Relaxed point defects in Na2ZrO3 (C2/m)

Each is one defect in a periodic cell, named by the atoms that it adds and removes. Nearby atoms may have rearranged, and its site needn't be the most stable one. Unless it was free, the lattice is the bulk crystal's, which may come from another functional.

Zr in place of one O atom (Na24O35Zr13, charge +3, atomic moments summing to 0.7 μB), loosely relaxed in r2SCAN:
72
Lattice="0 -9.7201 0 -8.4395 -4.8601 0.032 3.7946 0 -10.9031" pbc="T T T"
Na -4.627 -4.923 -10.861
Zr 0.987 -1.664 -10.889
O 1.729 -9.771 -9.764
O -0.755 -7.977 -9.806
O -3.563 -6.728 -9.752
O 2.028 -6.725 -9.833
O -1.081 -4.925 -9.788
O 2.029 -3.135 -9.774
O -0.844 -11.509 -9.673
O -3.721 -9.986 -9.464
Na 2.511 -5.007 -8.477
Zr -2.632 -11.536 -8.446
Na -2.443 -8.078 -8.348
Na 0.111 -9.739 -8.158
Na 2.742 -8.238 -8.163
Na 0.02 -6.437 -8.221
Na -2.775 -5.088 -8.177
Na 0.118 -3.4 -8.212
Na 2.837 -1.546 -8.194
Na -3.914 -9.545 -7.163
O -2.031 -3.007 -6.856
O -4.717 -11.512 -6.676
O -1.724 -9.767 -6.731
O 0.844 -7.939 -6.65
O 1.171 -4.88 -6.671
O -4.855 -7.816 -6.579
O -1.969 -6.682 -6.632
O -4.464 -4.873 -6.614
O 0.821 -1.819 -6.641
Zr -3.779 -12.993 -5.453
Zr -0.929 -8.076 -5.49
Zr 1.874 -6.488 -5.514
Na -0.928 -4.871 -5.497
Zr 1.871 -3.229 -5.467
Zr -0.896 -1.623 -5.469
Na 1.888 -0.022 -5.492
Zr -3.746 -6.492 -5.43
Na -3.702 -9.786 -4.823
O -0.212 -9.749 -4.367
O 0.125 -6.676 -4.361
O -5.494 -12.79 -4.345
O -2.64 -11.623 -4.344
O -5.846 -9.743 -4.283
O -2.669 -7.923 -4.305
O -5.519 -6.668 -4.268
O -2.978 -4.859 -4.316
O 0.081 -3.085 -4.346
Na 0.952 -8.229 -2.8
Na -1.869 -6.443 -2.762
Na -4.678 -4.928 -2.775
Na 0.913 -4.875 -2.782
Na -1.86 -3.342 -2.764
Na -4.748 -11.34 -2.678
Na -1.743 -9.769 -2.657
Na -4.736 -8.195 -2.706
Na -7.465 -6.443 -2.743
O -3.525 -9.805 -1.195
O -6.673 -7.991 -1.154
O -0.978 -8.017 -1.177
O -3.834 -6.715 -1.203
O -6.377 -4.922 -1.189
O -3.797 -3.087 -1.163
O -6.67 -11.632 -1.134
O -0.659 -4.89 -1.105
O -1 -1.836 -1.125
Na -5.616 -9.772 -0.112
Zr -5.586 -6.555 -0.067
Zr -0.032 -6.567 -0.114
Na -2.796 -4.921 -0.107
Zr -5.551 -3.366 -0.115
Zr -2.814 -8.162 -0.037
Zr 0.005 -3.21 -0.025

Zr in place of one O atom (Na24O35Zr13, charge +1, atomic moments summing to 0.6 μB), loosely relaxed in r2SCAN:
72
Lattice="0 -9.7201 0 -8.4395 -4.8601 0.032 3.7946 0 -10.9031" pbc="T T T"
Na -4.634 -4.94 -10.85
O 1.729 -9.758 -9.768
O -0.753 -7.988 -9.802
O 1.999 -6.708 -9.84
O -1.031 -4.949 -9.784
O 2.017 -3.142 -9.762
O -0.797 -11.468 -9.655
O -3.549 -6.73 -9.742
O -3.79 -9.89 -9.52
Zr -2.678 -11.602 -8.574
Na 2.495 -4.995 -8.492
Na -2.432 -8.077 -8.359
Na 0.037 -6.45 -8.254
Na 0.077 -9.757 -8.197
Na 2.768 -8.239 -8.203
Na -2.773 -5.049 -8.196
Na 0.092 -3.395 -8.218
Na 2.855 -1.556 -8.226
Na -3.876 -9.575 -7.214
O -2.015 -3.021 -6.803
O -4.743 -11.502 -6.665
O -1.708 -9.72 -6.671
O 1.164 -4.878 -6.668
O -4.833 -7.855 -6.568
O 0.843 -7.939 -6.645
O -1.972 -6.677 -6.619
O -4.481 -4.892 -6.595
O 0.835 -1.812 -6.642
Zr -0.916 -11.346 -5.5
Zr -0.928 -8.086 -5.47
Zr 1.882 -6.497 -5.508
Na -0.928 -4.868 -5.496
Zr -3.756 -3.266 -5.484
Zr 1.866 -3.232 -5.467
Na 1.887 -0.022 -5.481
Zr -3.743 -6.491 -5.419
Na -3.707 -9.767 -4.838
O -5.492 -12.791 -4.352
O 0.082 -3.081 -4.352
O -2.65 -11.606 -4.337
O -0.204 -9.751 -4.343
O -5.844 -9.738 -4.279
O -2.669 -7.916 -4.282
O -5.522 -6.676 -4.269
O 0.131 -6.67 -4.346
O -2.979 -4.855 -4.315
Na 0.952 -8.247 -2.764
Na 0.932 -4.902 -2.756
Na -4.76 -11.363 -2.662
Na -4.746 -8.198 -2.677
Na -1.862 -6.441 -2.718
Na -4.662 -4.871 -2.714
Na -1.868 -3.337 -2.732
Na 0.95 -1.594 -2.738
Na -1.733 -9.79 -2.622
O -6.663 -11.608 -1.222
O -3.543 -9.81 -1.215
O -6.666 -8.01 -1.158
O -0.983 -8.026 -1.183
O -3.835 -6.715 -1.221
O -6.393 -4.946 -1.185
O -0.685 -4.87 -1.153
O -3.764 -3.108 -1.218
O -0.987 -1.849 -1.129
Na -5.609 -9.761 -0.103
Zr 0.015 -6.566 -0.092
Zr -5.592 -6.517 -0.074
Na -2.804 -4.923 -0.126
Zr -2.802 -8.17 -0.033
Zr -8.425 -8.118 0.018
Zr -5.586 -3.291 -0.018
Zr -2.84 -1.704 -0.008

Zr in place of one O atom (Na24O35Zr13, charge +5, atomic moments summing to 0.3 μB), loosely relaxed in r2SCAN:
72
Lattice="0 -9.7201 0 -8.4395 -4.8601 0.032 3.7946 0 -10.9031" pbc="T T T"
Na 1.04 -4.756 -10.889
Zr -4.59 -11.319 -10.829
O 1.733 -9.636 -9.776
O -0.693 -7.828 -9.783
O 2.101 -6.59 -9.756
O 2.195 -2.894 -9.806
O -3.885 -9.582 -9.735
O -3.478 -12.831 -9.585
O -3.376 -6.297 -9.516
O -1.095 -4.731 -9.543
Na -4.472 -7.835 -8.439
Na -2.206 -8.175 -8.252
Na 2.808 -8.089 -8.171
Na 0.202 -6.321 -8.2
Na 2.794 -5.102 -8.172
Na 0.217 -3.264 -8.171
Na -2.872 -11.124 -8.067
Na 0.137 -9.548 -8.146
Zr -2.684 -4.804 -8.102
Na 2.511 -1.181 -8.065
O -1.991 -6.337 -6.835
O -4.35 -4.788 -6.824
O -1.984 -3.206 -6.821
O -1.61 -9.636 -6.651
O -4.762 -11.455 -6.6
O 0.867 -7.842 -6.632
O 1.203 -4.783 -6.606
O 0.869 -1.72 -6.622
O -4.78 -7.838 -6.442
Zr -0.856 -11.258 -5.508
Na -6.523 -14.497 -5.383
Zr -3.743 -12.841 -5.412
Zr -6.516 -11.26 -5.416
Na -3.704 -9.633 -5.439
Zr -6.544 -8.045 -5.368
Zr -0.835 -8.037 -5.449
Zr -3.742 -6.423 -5.355
Na -0.871 -4.794 -5.402
O -2.646 -11.464 -4.412
O -0.16 -9.643 -4.363
O -2.622 -7.797 -4.374
O -5.465 -12.732 -4.291
O 0.147 -6.605 -4.31
O -5.478 -6.526 -4.254
O -2.997 -4.763 -4.325
O 0.108 -2.965 -4.312
O -5.794 -9.655 -4.239
Na -1.795 -3.257 -2.868
Na -1.829 -9.613 -2.808
Na -7.431 -6.289 -2.751
Na 0.959 -4.907 -2.788
Na -7.461 -12.963 -2.706
Na -4.639 -11.171 -2.72
Na -4.656 -8.109 -2.714
Na -1.811 -6.322 -2.735
Na -4.639 -4.807 -2.744
O -0.948 -1.713 -1.276
O -3.47 -9.632 -1.202
O -0.685 -4.835 -1.202
O -6.608 -7.791 -1.091
O -0.932 -7.835 -1.14
O -3.788 -6.522 -1.14
O -6.272 -4.768 -1.127
O -6.598 -11.452 -1.046
O -3.813 -2.938 -1.022
Zr 0.012 -3.257 -0.234
Zr -5.6 -12.92 -0.074
Zr -2.613 -11.211 -0.131
Na -5.563 -9.614 -0.073
Zr -2.74 -8 -0.052
Na -8.37 -14.523 0.001
Zr -5.517 -6.428 -0.012

Zr in place of one O atom (Na24O35Zr13, charge -1, atomic moments summing to 0.7 μB), loosely relaxed in r2SCAN:
72
Lattice="0 -9.7201 0 -8.4395 -4.8601 0.032 3.7946 0 -10.9031" pbc="T T T"
Zr -4.617 -11.399 -10.778
Zr 1.219 -8.053 -10.779
O -0.717 -11.507 -9.781
O -0.749 -7.904 -9.758
O -3.498 -6.649 -9.809
O -1.053 -4.824 -9.764
O 2.12 -3.042 -9.803
O -3.79 -9.629 -9.736
O 1.84 -9.773 -9.562
O 1.964 -6.34 -9.626
Na -0.348 -9.657 -8.5
Zr -5.411 -12.828 -8.431
Na -5.207 -6.549 -8.38
Na -2.71 -11.221 -8.199
Na -5.567 -9.581 -8.206
Na -2.737 -8.143 -8.233
Na 0.058 -6.325 -8.23
Na -2.695 -4.899 -8.215
Na 0.078 -3.305 -8.209
Na 1.666 -9.9 -7.322
O -4.771 -11.329 -6.678
O 0.896 -7.932 -6.692
O -4.598 -4.901 -6.747
O -1.603 -9.71 -6.646
O -4.772 -7.916 -6.594
O -1.946 -6.63 -6.642
O 1.149 -4.826 -6.621
O -1.87 -3.075 -6.619
O 0.828 -1.876 -6.552
Zr -3.726 -12.936 -5.676
Zr -6.514 -11.316 -5.494
Na -3.709 -9.694 -5.464
Zr -0.908 -8.063 -5.477
Zr -3.715 -6.449 -5.466
Zr -6.517 -8.108 -5.39
Na -0.896 -4.837 -5.438
Zr -0.934 -1.633 -5.411
Na -6.497 -4.839 -4.917
O -5.447 -12.737 -4.387
O -2.694 -11.482 -4.355
O 0.146 -6.646 -4.355
O -2.987 -4.835 -4.369
O -5.783 -9.729 -4.263
O -0.174 -9.68 -4.282
O -2.664 -7.906 -4.344
O -5.45 -6.66 -4.258
O 0.146 -3.043 -4.254
Na -4.569 -11.267 -2.803
Na -1.848 -3.268 -2.762
Na -7.453 -9.777 -2.683
Na -1.826 -9.623 -2.697
Na -4.577 -8.155 -2.659
Na 0.888 -8.09 -2.67
Na -1.868 -6.341 -2.696
Na -4.519 -4.835 -2.691
Na -7.49 -6.397 -2.644
O -1.017 -7.841 -1.276
O -6.576 -7.921 -1.21
O -3.756 -6.583 -1.154
O -6.275 -4.823 -1.233
O -0.728 -4.78 -1.243
O -3.751 -3.025 -1.2
O -0.969 -1.717 -1.203
O -6.615 -11.554 -1.102
O -3.47 -9.701 -1.145
Na -5.568 -9.715 -0.108
Zr -8.369 -8.135 -0.074
Na -8.34 -4.862 -0.069
Zr -5.499 -3.237 -0.076
Zr -2.718 -11.283 -0.026
Zr -5.504 -6.504 -0.04
Na -2.735 -4.809 -0.038

Zr in place of one O atom (Na24O35Zr13, charge -3, atomic moments summing to 2.1 μB), loosely relaxed in r2SCAN:
72
Lattice="0 -9.7201 0 -8.4395 -4.8601 0.032 3.7946 0 -10.9031" pbc="T T T"
Zr -4.446 -11.39 -10.792
O -0.758 -7.854 -9.807
O -3.495 -6.643 -9.808
O -1.043 -4.819 -9.752
O 2.12 -3.016 -9.802
O -0.674 -11.417 -9.723
O 1.748 -9.651 -9.679
O -3.784 -9.593 -9.74
O 2.032 -6.583 -9.645
Na -0.423 -9.537 -8.479
Na -5.136 -6.568 -8.374
Na -5.534 -9.62 -8.177
Na -2.804 -8.156 -8.161
Na 0.043 -6.341 -8.203
Na 0.017 -3.319 -8.16
Na -2.714 -11.217 -8.105
Na -2.692 -4.837 -8.144
Zr -5.456 -12.781 -7.948
Na 1.584 -10.116 -7.558
O 0.857 -8.119 -6.815
O -4.677 -4.951 -6.786
O -4.556 -11.15 -6.689
O -1.942 -6.628 -6.653
O 1.143 -4.85 -6.669
O -1.621 -9.744 -6.624
O -4.772 -7.924 -6.617
O -1.861 -3.115 -6.58
O 0.802 -1.937 -6.526
Zr -3.817 -12.949 -5.604
Zr -6.423 -11.451 -5.616
Zr -0.86 -8.066 -5.474
Na -3.667 -9.652 -5.399
Zr -6.497 -8.185 -5.41
Zr -3.724 -6.398 -5.444
Na -0.874 -4.86 -5.423
Zr -0.965 -1.671 -5.4
Na -6.514 -4.855 -5.108
O 0.121 -6.665 -4.353
O -2.661 -11.438 -4.268
O -5.714 -9.69 -4.264
O -0.141 -9.691 -4.278
O -2.644 -7.896 -4.326
O -5.466 -6.646 -4.277
O -2.921 -4.887 -4.276
O -5.476 -12.796 -4.242
O 0.151 -3.088 -4.232
Na -4.634 -11.241 -2.8
Na 0.982 -4.961 -2.823
Na -1.862 -3.306 -2.795
Na -7.439 -12.953 -2.707
Na -1.82 -9.672 -2.744
Na -4.602 -8.137 -2.739
Na -7.457 -6.382 -2.722
Na -1.786 -6.375 -2.745
Na -4.562 -4.71 -2.702
O -6.538 -11.397 -1.264
O -3.463 -9.648 -1.154
O -6.579 -7.882 -1.216
O -3.748 -6.592 -1.166
O -6.313 -4.842 -1.224
O -0.698 -4.787 -1.236
O -3.736 -2.987 -1.195
O -0.963 -1.717 -1.194
O -0.996 -7.902 -1.143
Na -5.565 -9.661 -0.121
Zr -8.363 -8.126 -0.12
Zr -2.771 -1.62 -0.053
Zr -5.671 -12.839 0.018
Zr -2.708 -8.013 0.003
Zr -5.568 -6.394 -0.049
Na -8.387 -4.844 -0.005
Na -2.735 -4.812 -0.005

Zr in place of one Na atom (Na23O36Zr13, charge +3), loosely relaxed in r2SCAN:
72
Lattice="0 -9.7201 0 -8.4395 -4.8601 0.032 3.7946 0 -10.9031" pbc="T T T"
Na -1.849 -9.726 -10.864
Zr -4.643 -8.081 -10.867
Zr -1.867 -6.491 -10.874
Na 0.97 -4.867 -10.859
Zr 0.961 -1.683 -10.856
Zr -1.808 -3.261 -10.843
O -0.808 -11.518 -9.7
O -3.935 -9.722 -9.715
O -0.795 -7.915 -9.742
O -3.616 -6.659 -9.731
O -1.115 -4.853 -9.698
O 2.005 -3.063 -9.728
O -3.855 -12.841 -9.501
O 1.858 -9.576 -9.506
O 2.056 -6.754 -9.547
Na -2.733 -11.228 -8.157
Na -0.008 -9.78 -8.18
Na -2.764 -8.195 -8.201
Zr 2.845 -8.169 -8.183
Na -0.018 -6.367 -8.16
Na 2.845 -4.761 -8.177
Na 2.845 -1.622 -8.175
Na -2.741 -4.921 -8.141
Na 0.02 -3.335 -8.127
O -4.812 -11.62 -6.775
O 1.107 -7.981 -6.823
O -4.609 -4.711 -6.817
O -1.633 -9.711 -6.624
O -4.753 -7.924 -6.596
O -1.945 -6.66 -6.621
O 1.183 -4.86 -6.607
O -1.953 -3.058 -6.583
O 0.862 -1.8 -6.586
Na -3.721 -9.731 -5.467
Zr -0.94 -8.121 -5.478
Zr -3.716 -6.548 -5.463
Na -0.904 -4.868 -5.457
Zr -6.537 -11.31 -5.402
Zr -6.539 -8.083 -5.422
Na -6.532 -4.868 -5.367
Zr -3.669 -3.216 -5.398
Zr -0.894 -1.633 -5.447
O 0.164 -6.705 -4.399
O -3.029 -4.867 -4.367
O -5.458 -12.744 -4.312
O -2.706 -11.5 -4.296
O -5.771 -9.738 -4.274
O -0.182 -9.697 -4.303
O -2.668 -7.927 -4.344
O -5.458 -6.649 -4.297
O 0.139 -3.062 -4.29
Na -4.659 -11.261 -2.703
Na -1.864 -9.739 -2.706
Na -4.71 -8.173 -2.705
Na 0.948 -8.177 -2.727
Na -1.889 -6.401 -2.712
Na -4.683 -4.878 -2.713
Na 0.949 -4.805 -2.726
Na -1.831 -3.311 -2.717
Na 0.946 -1.525 -2.724
O -3.518 -9.722 -1.051
O -6.681 -7.922 -1.132
O -1.085 -7.884 -1.11
O -3.843 -6.643 -1.118
O -0.772 -4.876 -1.145
O -6.364 -4.834 -1.116
O -3.877 -3.064 -1.073
O -1.089 -1.791 -1.119
O -6.713 -11.565 -1.018
Na -0.013 -9.727 -0.053
Zr -2.866 -8.077 -0.019
Zr -0.016 -6.451 -0.015

Zr in place of one Na atom (Na23O36Zr13, charge +2, atomic moments summing to 0.7 μB), loosely relaxed in r2SCAN:
72
Lattice="0 -9.7201 0 -8.4395 -4.8601 0.032 3.7946 0 -10.9031" pbc="T T T"
Zr 0.939 -8.099 -10.884
Na 0.982 -4.865 -10.856
Zr -1.79 -3.254 -10.873
Zr 3.79 -3.218 -10.896
Zr 0.994 -1.624 -10.847
O -0.804 -11.517 -9.715
O -3.916 -9.713 -9.719
O -0.801 -7.923 -9.729
O -3.608 -6.659 -9.735
O -1.114 -4.851 -9.707
O 2.014 -3.067 -9.733
O 1.789 -9.677 -9.618
O 2.045 -6.677 -9.619
O -3.873 -12.839 -9.501
Na -2.739 -11.23 -8.165
Na 0 -9.784 -8.168
Na -2.765 -8.189 -8.193
Zr 2.842 -8.16 -8.177
Na -0.012 -6.369 -8.158
Na -2.75 -4.923 -8.154
Na 2.843 -4.787 -8.178
Na 2.846 -1.587 -8.178
Na 0.016 -3.328 -8.132
O 1.117 -7.981 -6.819
O -4.792 -11.542 -6.705
O -4.538 -4.817 -6.701
O -1.634 -9.714 -6.614
O -4.767 -7.925 -6.587
O -1.943 -6.657 -6.612
O 1.165 -4.857 -6.603
O -1.953 -3.06 -6.587
O 0.861 -1.797 -6.59
Na -3.731 -9.727 -5.467
Zr -3.737 -6.487 -5.477
Zr 1.893 -3.218 -5.458
Zr -6.523 -11.317 -5.408
Zr -0.967 -8.114 -5.449
Na -6.547 -4.866 -5.367
Na -0.905 -4.867 -5.438
Zr -3.697 -3.238 -5.434
Zr -0.898 -1.638 -5.433
O 0.162 -6.706 -4.391
O -5.469 -12.761 -4.3
O -2.695 -11.51 -4.299
O -5.78 -9.734 -4.269
O -0.182 -9.702 -4.291
O -2.669 -7.927 -4.332
O -5.466 -6.65 -4.291
O -3.005 -4.859 -4.311
O 0.132 -3.065 -4.281
Na -4.615 -11.258 -2.722
Na -1.857 -9.734 -2.697
Na -4.68 -8.181 -2.706
Na 0.947 -8.174 -2.726
Na -1.934 -6.4 -2.692
Na -4.689 -4.874 -2.72
Na 0.949 -4.807 -2.725
Na -1.863 -3.32 -2.713
Na 0.946 -1.533 -2.725
O -0.764 -4.875 -1.153
O -3.54 -9.721 -1.109
O -6.68 -7.922 -1.135
O -1.079 -7.901 -1.113
O -3.848 -6.649 -1.121
O -6.364 -4.845 -1.127
O -3.878 -3.064 -1.081
O -1.076 -1.788 -1.132
O -6.705 -11.564 -1.032
Na 0.002 -9.726 -0.051
Na -5.641 -9.725 0.018
Zr -5.639 -6.497 0.013
Zr -0.018 -6.454 -0.015
